Relaxed crystal structures

Nd2PdAs2 (P63/mmc), relaxed in r2SCAN:
{"group": "P6_3/mmc", "cell": {"a": 4.33, "c": 14.764}, "sites": [["Nd", "4f", "1/3", "2/3", 0.6165], ["Pd", "2b", 0, 0, 0.25], ["As", "2a", 0, 0, 0], ["As", "2c", "1/3", "2/3", 0.25]]}

NdZn3As3 (P63/mmc), relaxed in r2SCAN:
{"group": "P6_3/mmc", "cell": {"a": 4.156, "c": 20.6}, "sites": [["Nd", "2a", 0, 0, 0], ["Zn", "4f", "1/3", "2/3", 0.1292], ["Zn", "2d", "1/3", "2/3", 0.75], ["As", "4f", "1/3", "2/3", 0.5875], ["As", "2c", "1/3", "2/3", 0.25]]}

Nd2PdGe6 (Amm2), relaxed in r2SCAN:
{"group": "Amm2", "cell": {"a": 4.181, "b": 4.078, "c": 22.313}, "sites": [["Nd", "2b", 0.5, 0, 0.163], ["Nd", "2b", 0.5, 0, 0.8287], ["Pd", "2a", 0, 0, 0.3866], ["Ge", "2a", 0, 0, 0.06], ["Ge", "2a", 0, 0, 0.9492], ["Ge", "2a", 0, 0, 0.2766], ["Ge", "2a", 0, 0, 0.7091], ["Ge", "2b", 0.5, 0, 0.4479], ["Ge", "2b", 0.5, 0, 0.5584]]}

NdPd6Pb (P4/mmm), relaxed in r2SCAN:
{"group": "P4/mmm", "cell": {"a": 4.126, "c": 16.444}, "sites": [["Nd", "2g", 0, 0, 0.1278], ["Pb", "2g", 0, 0, 0.3779], ["Pd", "2h", 0.5, 0.5, 0.13], ["Pd", "2h", 0.5, 0.5, 0.3786], ["Pd", "2f", 0, 0.5, 0], ["Pd", "2e", 0, 0.5, 0.5], ["Pd", "4i", 0, 0.5, 0.2567]]}

NdHg6As (P4/nmm), relaxed in r2SCAN:
{"group": "P4/nmm", "origin": 2, "cell": {"a": 4.244, "c": 23.991}, "sites": [["As", "2c", 0.25, 0.25, 0.0614], ["Hg", "2c", 0.25, 0.25, 0.182], ["Hg", "2c", 0.25, 0.25, 0.306], ["Hg", "2c", 0.25, 0.25, 0.4305], ["Hg", "2c", 0.25, 0.25, 0.5548], ["Hg", "2c", 0.25, 0.25, 0.6783], ["Hg", "2c", 0.25, 0.25, 0.8015], ["Nd", "2c", 0.25, 0.25, 0.9382]]}

K11Nd2As3 (P-3m1), relaxed in r2SCAN:
{"group": "P-3m1", "cell": {"a": 4.544, "c": 50.827}, "sites": [["As", "1a", 0, 0, 0], ["Nd", "2d", "1/3", "2/3", 0.0331], ["As", "2d", "2/3", "1/3", 0.0618], ["K", "2c", 0, 0, 0.0987], ["K", "2d", "2/3", "1/3", 0.1856], ["K", "2c", 0, 0, 0.2637], ["K", "2d", "1/3", "2/3", 0.3425], ["K", "2d", "2/3", "1/3", 0.4211], ["K", "1b", 0, 0, 0.5]]}

NdAg5As2 (P4/nmm), relaxed in r2SCAN:
{"group": "P4/nmm", "origin": 2, "cell": {"a": 4.079, "c": 18.795}, "sites": [["As", "2a", 0.75, 0.25, 0], ["Nd", "2c", 0.25, 0.25, 0.1262], ["As", "2c", 0.25, 0.25, 0.8184], ["Ag", "4f", 0.75, 0.25, 0.2798], ["Ag", "2c", 0.25, 0.25, 0.3909], ["Ag", "2c", 0.25, 0.25, 0.6107], ["Ag", "2b", 0.75, 0.25, 0.5]]}

NdHg5As2 (P4/nmm), no spin, relaxed in r2SCAN:
{"group": "P4/nmm", "origin": 2, "cell": {"a": 4.146, "c": 23.156}, "sites": [["As", "2a", 0.75, 0.25, 0], ["Nd", "2c", 0.25, 0.25, 0.1018], ["As", "2c", 0.25, 0.25, 0.8614], ["Hg", "4f", 0.75, 0.25, 0.2389], ["Hg", "4f", 0.75, 0.25, 0.3684], ["Hg", "2b", 0.75, 0.25, 0.5]]}

NdAu5As2 (P21/m), relaxed in r2SCAN:
{"group": "P2_1/m", "cell": {"a": 4.122, "b": 4.102, "c": 18.615, "beta": 89.14}, "sites": [["As", "2e", 0.8055, 0.25, 0.0023], ["Nd", "2e", 0.2706, 0.25, 0.1295], ["As", "2e", 0.233, 0.25, 0.8217], ["Au", "2e", 0.7614, 0.25, 0.276], ["Au", "2e", 0.7386, 0.25, 0.7238], ["Au", "2e", 0.2555, 0.25, 0.3901], ["Au", "2e", 0.2444, 0.25, 0.6123], ["Au", "2e", 0.7499, 0.25, 0.4999]]}

NdAg6As (Cmcm), no spin, relaxed in r2SCAN:
{"group": "Cmcm", "cell": {"a": 4.21, "b": 35.643, "c": 4.154}, "sites": [["Nd", "4c", 0, 0.2123, 0.25], ["As", "4c", 0, 0.2975, 0.25], ["Ag", "4c", 0, 0.6405, 0.25], ["Ag", "4c", 0, 0.8604, 0.25], ["Ag", "4c", 0, 0.0847, 0.25], ["Ag", "4c", 0, 0.4166, 0.25], ["Ag", "4c", 0, 0.5282, 0.25], ["Ag", "4c", 0, 0.9723, 0.25]]}

NdPd2Ag5 (I4/mmm), relaxed in r2SCAN:
{"group": "I4/mmm", "cell": {"a": 4.143, "c": 33.853}, "sites": [["Pd", "4c", 0, 0.5, 0], ["Nd", "4e", 0, 0, 0.0605], ["Pd", "4e", 0, 0, 0.4372], ["Ag", "8g", 0, 0.5, 0.1299], ["Ag", "4e", 0, 0, 0.1911], ["Ag", "4e", 0, 0, 0.3105], ["Ag", "4d", 0, 0.5, 0.25]]}

NdPdAg4As2 (P21/m), no spin, relaxed in r2SCAN:
{"group": "P2_1/m", "cell": {"a": 4.143, "b": 3.991, "c": 18.568, "beta": 89.32}, "sites": [["As", "2e", 0.8028, 0.25, 0.0026], ["Nd", "2e", 0.271, 0.25, 0.1303], ["As", "2e", 0.2318, 0.25, 0.8141], ["Pd", "2e", 0.763, 0.25, 0.2716], ["Ag", "2e", 0.7374, 0.25, 0.7185], ["Ag", "2e", 0.2562, 0.25, 0.3892], ["Ag", "2e", 0.2438, 0.25, 0.6138], ["Ag", "2e", 0.7502, 0.25, 0.4993]]}

NdPdAg4As2 (P21/m), relaxed in r2SCAN:
{"group": "P2_1/m", "cell": {"a": 4.143, "b": 3.991, "c": 18.568, "beta": 89.32}, "sites": [["As", "2e", 0.8028, 0.25, 0.0027], ["Nd", "2e", 0.271, 0.25, 0.1303], ["As", "2e", 0.2318, 0.25, 0.814], ["Pd", "2e", 0.763, 0.25, 0.2716], ["Ag", "2e", 0.7375, 0.25, 0.7185], ["Ag", "2e", 0.2562, 0.25, 0.3892], ["Ag", "2e", 0.2438, 0.25, 0.6138], ["Ag", "2e", 0.7502, 0.25, 0.4993]]}

NdPd2Ag5 (I4/mmm), relaxed in PBEsol:
{"group": "I4/mmm", "cell": {"a": 4.103, "c": 33.298}, "sites": [["Pd", "4c", 0, 0.5, 0], ["Nd", "4e", 0, 0, 0.0611], ["Pd", "4e", 0, 0, 0.4371], ["Ag", "8g", 0, 0.5, 0.13], ["Ag", "4e", 0, 0, 0.1911], ["Ag", "4e", 0, 0, 0.3105], ["Ag", "4d", 0, 0.5, 0.25]]}
